Relaxed point defects in TeSr2Be2O3 (R32)

Each is one defect in a periodic cell, named by the atoms that it adds and removes. Nearby atoms may have rearranged, and its site needn't be the most stable one. Unless it was free, the lattice is the bulk crystal's, which may come from another functional.

Sr in place of one O atom (Be12O17Sr13Te6, charge -4), loosely relaxed in r2SCAN:
48
Lattice="-9.744 0 0 -4.872 -5.6257 -7.3349 -2.436 -7.0322 7.3349" pbc="T T T"
Sr -12.175 -7.044 -5.414
Sr -7.398 -7.078 -5.343
Be -4.923 -5.611 -3.757
O -5.796 -4.332 -3.815
O -13.103 -8.56 -3.659
Be -14.661 -8.438 -3.66
O -10.389 -7.052 -3.687
O -13.127 -5.468 -3.682
O -8.229 -5.453 -3.663
Be -12.23 -4.219 -3.65
Be -7.33 -4.199 -3.705
O -8.265 -8.621 -3.611
Be -9.781 -8.47 -3.603
O -5.558 -7.013 -3.619
Be -9.765 -5.631 -3.599
O -10.699 -4.392 -3.621
O -7.962 -2.79 -3.626
Sr -4.99 -2.63 -2.14
Sr -12.165 -6.929 -1.859
Sr -7.389 -7.106 -1.796
Sr -9.694 -3.021 -1.731
Te -2.871 -3.863 -0.264
Te -14.524 -8.491 -0.138
Te -6.931 -3.966 -0.12
Te -12.326 -12.554 0.044
Te -9.916 -8.522 0.102
Te -9.755 -0.193 0.129
Sr -8.384 -6.078 1.51
Sr -7.291 -9.804 1.642
Sr -11.169 -5.719 1.669
Sr -4.949 -5.816 1.922
Sr -12.348 -9.715 2.016
O -5.525 -9.848 3.463
O -8.303 -8.138 3.481
O -10.73 -4.035 3.545
Be -9.84 -8.392 3.562
O -10.786 -7.192 3.649
Be -4.91 -8.484 3.841
Be -12.332 -6.996 3.821
O -7.926 -5.584 3.849
Be -7.329 -4.175 3.795
O -5.795 -4.095 3.768
Be -7.331 -6.996 3.885
O -13.157 -8.307 4.017
O -5.839 -7.282 4.038
Be -2.49 -4.249 4.01
Sr -9.988 -5.596 5.396
Sr -4.855 -5.596 5.622

Sr in place of one O atom (Be12O17Sr13Te6, charge +3, atomic moments summing to 0.4 μB), loosely relaxed in r2SCAN:
48
Lattice="-9.744 0 0 -4.872 -5.6257 -7.3349 -2.436 -7.0322 7.3349" pbc="T T T"
Sr -12.189 -6.983 -5.515
Sr -7.342 -6.95 -5.457
Be -4.92 -5.583 -3.766
O -13.14 -5.417 -3.797
O -13.109 -8.572 -3.726
Be -14.633 -8.381 -3.654
O -10.388 -7.032 -3.725
O -5.534 -6.995 -3.711
Be -9.767 -5.654 -3.698
O -8.255 -5.387 -3.728
O -5.809 -4.334 -3.728
Be -12.227 -4.195 -3.664
O -8.208 -8.564 -3.637
Be -9.734 -8.398 -3.616
O -10.711 -4.442 -3.611
Be -7.326 -4.148 -3.604
Sr -12.196 -6.942 -2.042
Sr -7.297 -6.98 -1.922
Sr -4.864 -2.817 -1.923
Sr -9.865 -3.02 -1.837
Te -7.349 -4.11 -0.147
Te -4.864 -0.074 -0.074
Te -14.545 -8.382 0.082
Te -9.781 -8.31 0.086
Te -2.542 -4.277 0.181
Sr -12.2 -7.052 1.78
Sr -12.055 -10.276 1.935
Sr -7.281 -9.793 1.925
Sr -5.352 -5.47 1.868
Sr -9.437 -5.372 1.936
Be -2.382 -4.072 3.539
O -10.411 -9.774 3.723
O -5.456 -9.795 3.72
Be -9.719 -8.392 3.692
Be -4.831 -8.393 3.714
O -8.187 -8.238 3.685
O -5.714 -7.134 3.683
O -7.824 -5.578 3.699
Be -7.286 -4.135 3.716
O -10.634 -4.042 3.666
O -13.023 -8.197 3.827
O -10.638 -7.1 3.776
Be -7.257 -7.025 3.78
O -5.768 -4.001 3.756
Be -11.976 -7.307 4.491
Sr -9.617 -5.509 5.473
Sr -4.983 -5.546 5.505
Te -12.171 -7.002 7.027

Sr in place of one O atom (Be12O17Sr13Te6, charge +1, atomic moments summing to 0.3 μB), loosely relaxed in r2SCAN:
48
Lattice="-9.744 0 0 -4.872 -5.6257 -7.3349 -2.436 -7.0322 7.3349" pbc="T T T"
Te -4.917 -5.69 -7.226
Sr -12.175 -7.006 -5.492
Sr -7.323 -7.127 -5.378
O -13.113 -8.569 -3.727
O -10.335 -7.041 -3.66
Be -9.721 -5.644 -3.657
Be -4.889 -5.573 -3.738
O -13.094 -5.399 -3.747
O -8.202 -5.428 -3.724
O -5.775 -4.315 -3.666
O -8.229 -8.711 -3.597
Be -14.642 -8.382 -3.592
O -5.505 -6.976 -3.585
O -10.648 -4.41 -3.592
Be -12.174 -4.172 -3.62
Be -7.301 -4.17 -3.613
Be -9.733 -8.449 -3.529
Sr -12.196 -6.973 -2.072
Sr -7.298 -7.047 -1.905
Sr -4.841 -2.79 -1.926
Sr -9.802 -2.711 -1.935
Te -7.326 -4.139 -0.129
Te -14.6 -8.431 0.046
Te -9.695 -8.392 0.044
Te -2.469 -4.259 -0.041
Te -4.853 -0.112 -0.038
Sr -12.159 -7.106 1.464
Sr -12.068 -10.276 1.906
Sr -7.276 -9.818 1.94
Sr -5.173 -5.42 1.963
Sr -9.531 -5.314 2.001
O -10.398 -9.792 3.645
Be -9.756 -8.374 3.599
Be -4.837 -8.328 3.615
O -13.049 -8.043 3.644
O -10.659 -7.09 3.595
O -5.409 -9.763 3.684
O -8.219 -8.241 3.686
O -5.782 -7.113 3.677
Be -2.434 -4.359 3.73
O -10.655 -4.006 3.716
Be -7.318 -7 3.789
O -7.931 -5.579 3.782
Be -7.335 -4.171 3.78
O -5.819 -4.021 3.846
Be -12.154 -6.764 4.025
Sr -9.827 -5.622 5.494
Sr -4.835 -5.623 5.535

Sr in place of one Te atom (Be12O18Sr13Te5, charge +2), loosely relaxed in r2SCAN:
48
Lattice="-9.744 0 0 -4.872 -5.6257 -7.3349 -2.436 -7.0322 7.3349" pbc="T T T"
Sr -12.184 -6.998 -5.53
Sr -7.384 -7.118 -5.064
O -10.325 -7.002 -3.873
O -13.106 -8.563 -3.766
Be -9.747 -5.606 -3.831
Be -4.85 -5.64 -3.752
O -13.069 -5.45 -3.752
O -10.652 -4.371 -3.85
O -5.747 -4.402 -3.829
Be -12.181 -4.188 -3.754
Be -9.756 -8.391 -3.715
Be -7.242 -4.218 -3.736
Be -14.623 -8.43 -3.568
O -5.502 -7.02 -3.527
O -8.24 -5.385 -3.479
O -8.262 -8.676 -3.432
Sr -12.207 -6.976 -2.018
Sr -9.372 -3.372 -2.028
Sr -4.902 -2.856 -2.018
Sr -7.249 -7.022 -1.718
Sr -1.595 -0.944 -1.002
Te -11.898 -12.625 0.009
Te -14.51 -8.428 0.047
Te -9.806 -8.227 0.032
Te -12.065 -4.008 -0.035
Te -7.13 -4.257 0.078
Sr -7.323 -9.835 1.832
Sr -12.139 -9.736 1.881
Sr -4.754 -5.638 1.895
Sr -9.698 -5.542 1.977
O -5.802 -3.969 3.442
O -10.26 -9.828 3.532
Be -7.327 -4.167 3.491
O -5.501 -9.813 3.579
Be -9.67 -8.398 3.569
Be -4.837 -8.438 3.625
O -8.138 -8.233 3.643
O -10.614 -7.182 3.675
Be -7.216 -6.999 3.744
O -7.862 -5.589 3.735
Be -12.128 -7.062 3.848
O -5.662 -7.142 3.784
Be -2.428 -4.269 3.824
O -10.657 -4.057 3.772
O -3.066 -5.677 3.86
O -13.034 -8.346 4.023
Sr -5.06 -5.12 5.328
Sr -9.665 -5.649 5.466

Sr in place of one Te atom (Be12O18Sr13Te5, charge -2, atomic moments summing to 0.5 μB), loosely relaxed in r2SCAN:
48
Lattice="-9.744 0 0 -4.872 -5.6257 -7.3349 -2.436 -7.0322 7.3349" pbc="T T T"
Te -9.371 -5.602 -7.264
Sr -5.393 -5.293 -6.852
Sr -12.107 -7.023 -5.537
Sr -7.343 -7.341 -5.246
O -5.802 -4.499 -4.36
Be -7.286 -4.281 -3.882
Be -4.894 -5.659 -3.815
O -13.088 -8.568 -3.723
O -10.349 -7.048 -3.715
Be -9.714 -5.638 -3.716
O -13.124 -5.468 -3.678
O -10.653 -4.415 -3.684
Be -12.198 -4.226 -3.693
Be -9.784 -8.462 -3.635
Be -14.618 -8.414 -3.618
O -8.179 -5.524 -3.638
O -3.058 -2.801 -3.593
O -8.274 -8.708 -3.485
O -5.54 -7.016 -3.47
Sr -12.202 -6.986 -1.983
Sr -9.704 -2.8 -1.902
Sr -4.828 -2.722 -1.861
Sr -7.328 -7.127 -1.785
Te -14.454 -8.394 -0.087
Te -12.207 -4.27 -0.058
Te -9.849 -8.375 0.01
Te -7.223 -4.311 -0.045
Sr -4.821 -5.688 1.792
Sr -12.203 -9.867 1.89
Sr -7.094 -9.419 1.885
Sr -9.796 -5.557 1.925
O -5.792 -7.214 3.536
O -3.067 -5.674 3.507
O -5.81 -4.057 3.491
O -10.317 -9.895 3.595
Be -9.739 -8.46 3.646
O -13.051 -8.325 3.584
O -10.624 -7.201 3.592
Be -7.343 -4.198 3.556
Be -4.831 -8.433 3.687
Be -12.161 -7.066 3.693
Be -7.315 -6.997 3.714
O -7.949 -5.604 3.703
Be -2.441 -4.3 3.748
O -10.674 -4.032 3.668
O -8.203 -8.259 3.772
Sr -4.894 -5.488 5.227
Sr -9.754 -5.715 5.51

Sr in place of one Te atom (Be12O18Sr13Te5, charge -4, atomic moments summing to 0.4 μB), loosely relaxed in r2SCAN:
48
Lattice="-9.744 0 0 -4.872 -5.6257 -7.3349 -2.436 -7.0322 7.3349" pbc="T T T"
Sr -7.26 -7.104 -5.388
Sr -12.131 -7.04 -5.43
O -10.638 -4.399 -3.76
O -13.104 -8.608 -3.708
Be -14.638 -8.412 -3.664
Be -9.729 -5.643 -3.711
Be -4.86 -5.632 -3.717
Be -12.185 -4.245 -3.684
Be -7.281 -4.22 -3.689
O -8.223 -8.614 -3.626
Be -9.746 -8.434 -3.645
O -10.376 -7.036 -3.606
O -13.062 -5.502 -3.562
O -8.199 -5.477 -3.63
O -5.743 -4.347 -3.635
O -3.04 -2.819 -3.623
O -5.516 -7.021 -3.447
Sr -9.757 -2.897 -1.998
Sr -12.26 -7.118 -1.869
Sr -4.862 -2.784 -1.89
Sr -7.315 -7.079 -1.836
Te -7.26 -4.26 -0.059
Sr -7.301 -12.599 -0.047
Te -4.884 -8.422 0.029
Te -9.783 -8.293 0.009
Te -2.502 -4.308 -0.041
Te -4.83 -0.096 0.017
Sr -12.151 -9.899 1.786
Sr -9.764 -5.497 1.826
Sr -7.327 -9.739 1.934
Sr -4.879 -5.671 1.859
O -13.036 -8.313 3.504
O -10.622 -7.131 3.489
O -3.107 -5.645 3.548
O -5.777 -4.043 3.544
O -10.366 -9.841 3.587
Be -9.767 -8.407 3.636
Be -4.827 -8.445 3.645
O -5.77 -7.208 3.627
Be -12.163 -7.033 3.601
O -7.91 -5.628 3.554
Be -7.309 -4.21 3.608
O -10.669 -4.044 3.633
O -8.219 -8.265 3.723
Be -7.3 -7.034 3.657
Be -2.455 -4.257 3.691
Sr -9.603 -5.584 5.409
Sr -5.014 -5.523 5.43

Sr in place of one Te atom (Be12O18Sr13Te5, charge +3, atomic moments summing to 0.2 μB), loosely relaxed in r2SCAN:
48
Lattice="-9.744 0 0 -4.872 -5.6257 -7.3349 -2.436 -7.0322 7.3349" pbc="T T T"
Sr -12.1 -7.05 -5.423
Sr -7.336 -7.082 -5.15
O -5.756 -4.442 -3.937
Be -9.747 -5.588 -3.761
Be -4.825 -5.647 -3.766
O -13.057 -5.426 -3.752
O -10.639 -4.34 -3.785
Be -7.249 -4.234 -3.769
O -13.066 -8.557 -3.667
O -10.332 -6.986 -3.748
Be -12.17 -4.161 -3.697
Be -14.588 -8.424 -3.567
Be -9.72 -8.369 -3.649
O -5.471 -7.021 -3.559
O -8.21 -8.627 -3.467
O -8.232 -5.383 -3.502
Sr -9.801 -10.768 -1.963
Sr -9.362 -3.273 -2.006
Sr -5.089 -2.972 -2.023
Sr -12.192 -6.97 -1.937
Sr -7.242 -7.016 -1.73
Sr -2.207 -1.292 -1.479
Te -12.004 -12.645 0.007
Te -9.762 -8.256 0.046
Te -12.1 -4.1 -0.013
Te -7.197 -4.252 0.121
Te -14.56 -8.454 0.183
Sr -12.075 -9.782 1.868
Sr -7.35 -9.744 1.874
Sr -4.753 -5.57 1.926
Sr -9.695 -5.561 1.984
Be -4.816 -8.416 3.313
O -5.767 -3.955 3.527
O -10.205 -9.823 3.595
Be -9.656 -8.374 3.619
Be -7.291 -4.165 3.567
O -5.496 -9.77 3.717
O -8.121 -8.224 3.673
O -5.642 -7.143 3.741
O -7.845 -5.586 3.739
O -13.029 -8.322 3.756
O -10.59 -7.169 3.764
Be -12.122 -7.046 3.802
Be -7.197 -6.988 3.752
Be -2.394 -4.234 3.797
O -10.619 -4.043 3.763
O -3.026 -5.641 3.855
Sr -9.613 -5.593 5.44

Sr in place of one Te atom (Be12O18Sr13Te5, charge +1, atomic moments summing to 0.2 μB), loosely relaxed in r2SCAN:
48
Lattice="-9.744 0 0 -4.872 -5.6257 -7.3349 -2.436 -7.0322 7.3349" pbc="T T T"
Sr -12.217 -7.04 -5.567
Sr -7.357 -7.169 -5.054
O -10.347 -7.014 -3.862
O -5.753 -4.392 -3.856
O -13.109 -8.566 -3.758
Be -9.748 -5.623 -3.833
O -13.077 -5.445 -3.796
O -10.65 -4.38 -3.84
Be -12.181 -4.187 -3.773
Be -9.774 -8.404 -3.7
Be -4.859 -5.63 -3.747
Be -7.254 -4.227 -3.735
Be -14.625 -8.416 -3.57
O -5.494 -7.005 -3.451
O -8.244 -5.402 -3.478
O -8.276 -8.68 -3.42
Sr -12.239 -6.962 -2.03
Sr -9.403 -3.387 -1.988
Sr -4.878 -2.829 -2.023
Sr -7.254 -7.064 -1.708
Sr -1.203 -0.778 -0.78
Te -2.371 -4.015 -0.071
Te -11.826 -12.641 0.015
Te -14.49 -8.442 0.038
Te -9.869 -8.197 0.017
Te -7.096 -4.299 0.048
Sr -7.324 -9.822 1.806
Sr -12.138 -9.757 1.9
Sr -4.768 -5.636 1.878
Sr -9.751 -5.5 1.945
Be -7.339 -4.177 3.494
O -5.815 -3.984 3.453
O -10.285 -9.837 3.556
O -5.485 -9.808 3.574
Be -9.691 -8.404 3.574
O -8.158 -8.237 3.63
O -10.626 -7.179 3.642
Be -4.839 -8.422 3.719
O -5.693 -7.135 3.714
Be -7.239 -6.997 3.699
O -7.899 -5.594 3.698
Be -12.138 -7.061 3.828
O -3.066 -5.677 3.767
Be -2.441 -4.27 3.822
O -10.674 -4.034 3.757
O -13.045 -8.317 4.128
Sr -5.022 -5.17 5.301
Sr -9.668 -5.649 5.448

Sr in place of one Te atom (Be12O18Sr13Te5, charge -1, atomic moments summing to 0.2 μB), loosely relaxed in r2SCAN:
48
Lattice="-9.744 0 0 -4.872 -5.6257 -7.3349 -2.436 -7.0322 7.3349" pbc="T T T"
Te -9.474 -5.624 -7.308
Sr -5.356 -5.241 -6.778
Sr -12.079 -7.09 -5.534
Sr -7.429 -7.339 -5.302
O -5.752 -4.413 -4.25
Be -7.273 -4.253 -3.854
Be -4.878 -5.64 -3.805
O -13.098 -8.572 -3.741
O -10.323 -7.051 -3.73
Be -9.699 -5.636 -3.736
O -13.097 -5.485 -3.738
O -8.163 -5.509 -3.695
O -10.636 -4.413 -3.681
Be -12.176 -4.238 -3.692
O -7.899 -2.848 -3.7
Be -9.774 -8.471 -3.622
Be -14.627 -8.412 -3.644
O -5.548 -7.008 -3.592
O -3.044 -2.816 -3.618
O -8.265 -8.71 -3.494
Sr -12.169 -6.992 -1.993
Sr -9.723 -2.82 -1.894
Sr -4.866 -2.806 -1.918
Sr -7.305 -7.101 -1.843
Te -14.441 -8.377 -0.113
Te -12.205 -4.303 -0.077
Te -9.801 -8.395 0.038
Te -7.244 -4.335 -0.044
Sr -4.826 -5.673 1.802
Sr -12.176 -9.879 1.876
Sr -7.113 -9.347 1.904
Sr -9.801 -5.581 1.926
O -5.805 -7.232 3.519
O -5.814 -4.057 3.522
O -13.051 -8.325 3.593
O -3.074 -5.681 3.561
Be -7.346 -4.2 3.562
Be -9.751 -8.453 3.675
Be -4.831 -8.443 3.685
O -10.64 -7.194 3.683
Be -12.172 -7.069 3.669
Be -7.32 -6.994 3.747
O -7.953 -5.601 3.719
O -10.673 -4.037 3.678
O -8.219 -8.245 3.775
Be -2.441 -4.3 3.751
Sr -4.927 -5.514 5.269
Sr -9.734 -5.668 5.516

Sr in place of one Te atom (Be12O18Sr13Te5, charge -3, atomic moments summing to 0.2 μB), loosely relaxed in r2SCAN:
48
Lattice="-9.744 0 0 -4.872 -5.6257 -7.3349 -2.436 -7.0322 7.3349" pbc="T T T"
Sr -7.294 -7.086 -5.397
Sr -12.116 -7.034 -5.449
O -13.086 -8.606 -3.667
Be -14.624 -8.409 -3.674
Be -9.736 -5.648 -3.721
Be -4.875 -5.621 -3.701
O -10.654 -4.409 -3.748
Be -12.2 -4.236 -3.693
Be -7.289 -4.222 -3.664
O -8.224 -8.622 -3.636
Be -9.746 -8.443 -3.643
O -10.378 -7.045 -3.649
O -13.077 -5.496 -3.602
O -8.21 -5.475 -3.621
O -5.754 -4.344 -3.603
O -3.054 -2.814 -3.628
O -5.516 -7.02 -3.489
Sr -9.749 -2.918 -1.971
Sr -12.252 -7.036 -1.903
Sr -4.88 -2.765 -1.867
Sr -7.3 -7.087 -1.848
Te -14.588 -8.446 0.004
Te -9.835 -8.309 -0.025
Te -7.255 -4.305 -0.002
Te -2.51 -4.287 -0.034
Sr -12.137 -9.893 1.838
Sr -9.794 -5.527 1.838
Sr -7.337 -9.767 1.936
Sr -4.875 -5.658 1.858
O -13.044 -8.316 3.541
O -3.088 -5.648 3.538
O -10.366 -9.842 3.616
Be -4.839 -8.444 3.649
O -5.769 -7.198 3.608
O -10.63 -7.137 3.551
Be -12.169 -7.043 3.613
O -7.925 -5.615 3.579
Be -7.305 -4.209 3.552
O -5.776 -4.059 3.593
O -10.659 -4.038 3.614
Be -9.764 -8.412 3.671
O -8.217 -8.25 3.695
Be -7.296 -7.019 3.674
Be -2.443 -4.252 3.671
Sr -9.643 -5.596 5.377
Sr -4.911 -5.556 5.4
Sr -12.127 -7.044 7.257
Te -7.258 -7.027 7.31

Be in place of one O atom (Be13O17Sr12Te6, charge +2), loosely relaxed in r2SCAN:
48
Lattice="-9.744 0 0 -4.872 -5.6257 -7.3349 -2.436 -7.0322 7.3349" pbc="T T T"
Sr -12.252 -7.036 -5.413
Sr -7.364 -6.988 -5.443
O -5.86 -4.388 -3.773
O -13.145 -8.642 -3.657
Be -14.664 -8.492 -3.678
O -5.561 -7.09 -3.739
O -10.461 -7.009 -3.652
Be -9.83 -5.609 -3.716
Be -4.953 -5.649 -3.744
O -8.303 -5.383 -3.68
O -10.734 -4.364 -3.666
Be -7.382 -4.146 -3.684
O -8.271 -8.493 -3.568
Be -9.815 -8.393 -3.56
O -13.173 -5.465 -3.636
Be -12.259 -4.226 -3.647
Sr -4.966 -2.766 -2.049
Sr -12.239 -7.025 -1.88
Sr -7.311 -6.905 -1.927
Sr -9.744 -2.954 -1.865
Te -9.766 -8.565 -0.078
Te -7.091 -4.143 -0.064
Te -4.933 -8.403 0.003
Te -4.917 -0.07 0.007
Te -11.824 -4.528 0.446
Sr -9.033 -5.97 1.591
Sr -7.321 -9.913 1.786
Sr -12.267 -9.855 1.902
Sr -4.85 -5.618 1.926
Be -11.326 -5.533 3.032
O -10.738 -6.968 3.391
Be -9.801 -8.346 3.458
O -8.277 -8.171 3.457
O -5.566 -9.846 3.656
O -10.422 -9.727 3.667
Be -4.904 -8.461 3.652
O -5.766 -7.192 3.703
Be -7.282 -7.02 3.72
O -7.895 -5.616 3.734
O -10.75 -4.182 3.675
Be -7.297 -4.202 3.667
O -5.768 -4.06 3.694
O -13.114 -8.308 3.755
Be -2.57 -4.07 3.794
Be -12.26 -7.103 3.878
Sr -5.006 -5.666 5.512
Sr -9.613 -5.558 5.544
Te -12.161 -7.069 7.14

Be in place of one O atom (Be13O17Sr12Te6, charge -2, atomic moments summing to 0.7 μB), loosely relaxed in r2SCAN:
48
Lattice="-9.744 0 0 -4.872 -5.6257 -7.3349 -2.436 -7.0322 7.3349" pbc="T T T"
Te -9.724 -5.59 -7.28
Te -14.576 -5.699 -7.132
Sr -7.274 -7.087 -5.385
Sr -12.132 -7.034 -5.288
O -8.214 -8.686 -3.714
Be -9.708 -5.603 -3.683
O -10.593 -4.335 -3.711
Be -9.733 -8.475 -3.586
Be -14.595 -8.433 -3.588
O -10.328 -7.03 -3.552
O -5.477 -7.019 -3.584
Be -4.839 -5.619 -3.633
O -13.044 -5.451 -3.555
O -8.167 -5.498 -3.642
O -5.742 -4.366 -3.604
Be -12.121 -4.203 -3.576
Be -7.285 -4.237 -3.625
O -3.021 -2.794 -3.639
O -13.057 -8.57 -3.534
Sr -9.675 -2.635 -1.99
Sr -7.351 -7.145 -1.922
Sr -4.815 -2.798 -1.857
Sr -12.187 -7.016 -1.678
Te -7.352 -4.112 -0.097
Te -11.994 -4.031 -0.132
Te -5.048 -8.556 -0.037
Te -9.646 -8.528 -0.025
Be -12.443 -5.862 1.427
Sr -12.202 -9.566 1.842
Sr -7.318 -9.863 1.942
Sr -5.372 -5.775 1.874
Sr -9.674 -5.679 1.893
Be -12.132 -6.886 3.352
Be -2.414 -4.351 3.505
O -10.349 -9.867 3.577
Be -9.723 -8.459 3.642
O -10.617 -4.035 3.56
Be -4.873 -8.399 3.703
O -8.197 -8.308 3.746
O -13.117 -8.11 3.718
O -10.626 -7.24 3.717
O -5.794 -4.081 3.732
O -5.824 -7.201 3.837
O -7.961 -5.623 3.775
Be -7.326 -4.218 3.789
Be -7.353 -7.03 3.884
Sr -9.978 -5.625 5.425
Sr -4.69 -5.65 5.432

Be in place of one O atom (Be13O17Sr12Te6, charge -4), loosely relaxed in r2SCAN:
48
Lattice="-9.744 0 0 -4.872 -5.6257 -7.3349 -2.436 -7.0322 7.3349" pbc="T T T"
Te -9.645 -5.675 -7.229
Te -4.884 -5.634 -7.099
Sr -7.254 -7.203 -5.314
Sr -12.127 -7.034 -5.266
O -10.572 -4.336 -3.772
Be -9.692 -5.614 -3.682
O -8.211 -8.702 -3.576
Be -9.738 -8.482 -3.556
Be -14.587 -8.441 -3.564
O -10.33 -7.031 -3.559
Be -4.827 -5.613 -3.59
O -8.147 -5.523 -3.606
O -5.729 -4.363 -3.586
Be -7.27 -4.256 -3.63
Be -12.097 -4.194 -3.598
O -13.052 -8.56 -3.531
O -5.461 -7.019 -3.54
O -13.028 -5.44 -3.539
Sr -9.591 -2.483 -2.07
Sr -7.307 -7.104 -1.814
Sr -4.733 -2.911 -1.775
Sr -12.274 -6.977 -1.622
Te -11.636 -3.96 -0.214
Te -9.73 -8.535 -0.073
Te -7.409 -3.978 -0.113
Te -14.747 -8.73 -0.021
Be -12.575 -5.634 1.244
Sr -12.2 -9.627 1.823
Sr -5.519 -5.867 1.785
Sr -9.677 -5.688 1.843
Sr -7.362 -9.777 1.98
Be -12.183 -6.8 3.328
O -10.33 -9.891 3.499
Be -9.727 -8.474 3.624
O -13.14 -8.081 3.6
O -10.66 -7.267 3.609
Be -2.417 -4.382 3.593
O -10.614 -4.035 3.582
O -5.451 -9.829 3.678
Be -4.886 -8.395 3.673
O -5.803 -4.088 3.695
O -5.846 -7.215 3.848
O -7.98 -5.619 3.832
Be -7.332 -4.217 3.81
O -8.227 -8.324 3.879
Be -7.376 -7.042 3.885
Sr -9.996 -5.719 5.396
Sr -4.734 -5.637 5.399

Be in place of one O atom (Be13O17Sr12Te6, charge +3, atomic moments summing to 0.4 μB), loosely relaxed in r2SCAN:
48
Lattice="-9.744 0 0 -4.872 -5.6257 -7.3349 -2.436 -7.0322 7.3349" pbc="T T T"
Sr -7.286 -6.59 -5.512
Sr -12.24 -7.046 -5.441
O -8.225 -8.441 -3.953
O -5.897 -4.444 -3.861
Be -9.761 -8.387 -3.796
O -5.563 -7.136 -3.797
O -13.128 -8.68 -3.671
Be -14.633 -8.503 -3.702
O -10.461 -7.031 -3.713
Be -4.967 -5.684 -3.75
Be -9.852 -5.627 -3.741
O -13.197 -5.498 -3.657
O -10.78 -4.406 -3.674
Be -12.3 -4.246 -3.658
O -3.167 -2.836 -3.664
O -8.341 -5.357 -3.601
Be -7.393 -4.14 -3.608
Sr -7.389 -7.08 -1.991
Sr -4.938 -2.809 -1.972
Sr -12.216 -7.043 -1.921
Sr -9.758 -3.181 -1.809
Te -7.181 -4.248 -0.056
Te -9.8 -8.482 -0.006
Te -4.907 -8.389 -0.022
Te -4.866 -0.034 0.031
Te -2.361 -4.221 0.382
Sr -9.333 -5.791 1.69
Sr -7.338 -9.83 1.84
Sr -4.958 -5.711 1.862
Sr -12.256 -9.82 1.976
Be -2.362 -3.757 2.853
O -10.74 -4.248 3.532
O -8.257 -8.202 3.594
Be -11.406 -5.618 3.636
Be -7.245 -4.212 3.573
O -5.714 -4.062 3.584
Be -4.904 -8.502 3.743
Be -9.764 -8.361 3.664
O -5.732 -7.207 3.714
Be -7.258 -7.04 3.718
O -7.85 -5.623 3.663
O -10.423 -9.725 3.787
O -10.745 -6.99 3.758
O -13.114 -8.417 3.905
Be -12.126 -7.464 4.42
Sr -5.022 -5.568 5.454
Sr -9.378 -5.46 5.61
Te -12.093 -7.01 6.918

Be in place of one O atom (Be13O17Sr12Te6, charge +1, atomic moments summing to 0.3 μB), loosely relaxed in r2SCAN:
48
Lattice="-9.744 0 0 -4.872 -5.6257 -7.3349 -2.436 -7.0322 7.3349" pbc="T T T"
Sr -12.237 -7.026 -5.41
Sr -7.366 -7.005 -5.381
O -5.845 -4.36 -3.772
O -13.142 -8.629 -3.691
Be -14.662 -8.482 -3.658
O -5.56 -7.075 -3.687
O -10.44 -7.018 -3.655
Be -9.805 -5.617 -3.692
Be -4.951 -5.63 -3.732
O -10.72 -4.378 -3.665
Be -7.371 -4.146 -3.663
Be -9.806 -8.41 -3.561
O -13.166 -5.465 -3.628
O -8.278 -5.4 -3.631
Be -12.246 -4.232 -3.648
O -8.264 -8.516 -3.511
Sr -4.911 -2.76 -2.023
Sr -12.226 -7.03 -1.886
Sr -9.769 -2.917 -1.869
Sr -7.306 -6.945 -1.82
Te -9.819 -8.583 -0.091
Te -14.58 -8.491 -0.052
Te -7.152 -4.021 -0.138
Te -4.88 -0.082 0.044
Te -11.897 -4.489 0.382
Sr -9.016 -5.99 1.572
Sr -7.323 -9.801 1.781
Sr -4.983 -5.684 1.846
Sr -12.255 -9.869 1.886
Be -11.278 -5.514 2.979
O -10.74 -6.97 3.379
Be -9.818 -8.355 3.476
O -5.54 -9.848 3.635
O -10.445 -9.74 3.637
O -8.301 -8.181 3.553
Be -4.89 -8.461 3.652
O -13.105 -8.288 3.739
O -5.77 -7.214 3.732
Be -7.287 -7.024 3.688
O -7.894 -5.613 3.745
O -10.749 -4.173 3.665
Be -7.304 -4.198 3.658
O -5.771 -4.066 3.652
Be -12.277 -7.059 3.806
Be -2.575 -4.107 3.81
Sr -5.025 -5.656 5.498
Sr -9.615 -5.63 5.518
Te -12.188 -7.04 7.198

Be in place of one O atom (Be13O17Sr12Te6, charge -1, atomic moments summing to 0.4 μB), loosely relaxed in r2SCAN:
48
Lattice="-9.744 0 0 -4.872 -5.6257 -7.3349 -2.436 -7.0322 7.3349" pbc="T T T"
Te -14.581 -5.63 -7.206
Sr -7.29 -6.995 -5.4
Sr -12.159 -7.029 -5.293
O -8.199 -8.657 -3.751
Be -9.722 -5.606 -3.682
O -8.185 -5.48 -3.653
O -10.612 -4.346 -3.688
Be -9.725 -8.461 -3.603
Be -14.599 -8.438 -3.577
O -10.341 -7.031 -3.574
O -5.478 -7.028 -3.642
Be -4.847 -5.622 -3.639
O -13.056 -5.457 -3.552
O -5.755 -4.374 -3.603
Be -12.138 -4.207 -3.57
Be -7.296 -4.225 -3.617
O -3.032 -2.8 -3.61
O -13.062 -8.58 -3.528
Sr -7.347 -7.097 -1.968
Sr -9.704 -2.665 -1.982
Sr -4.833 -2.808 -1.86
Sr -12.172 -7.025 -1.69
Te -7.37 -4.126 -0.067
Te -12.179 -12.607 0.024
Te -9.623 -8.524 -0.037
Te -5.046 -8.53 -0.023
Te -12.068 -4.062 -0.03
Be -12.419 -5.904 1.512
Sr -12.202 -9.625 1.845
Sr -9.653 -5.699 1.926
Sr -5.368 -5.737 1.867
Sr -7.31 -9.864 1.969
Be -12.092 -6.989 3.293
Be -2.395 -4.264 3.389
O -10.357 -9.856 3.6
O -10.627 -4.055 3.625
Be -9.723 -8.456 3.674
Be -4.862 -8.414 3.69
O -8.193 -8.306 3.748
O -13.101 -8.148 3.716
O -5.776 -4.075 3.736
O -10.614 -7.228 3.792
O -5.805 -7.204 3.804
O -7.92 -5.628 3.768
Be -7.31 -4.211 3.78
Be -7.332 -7.045 3.881
Sr -4.767 -5.672 5.427
Sr -9.869 -5.618 5.439
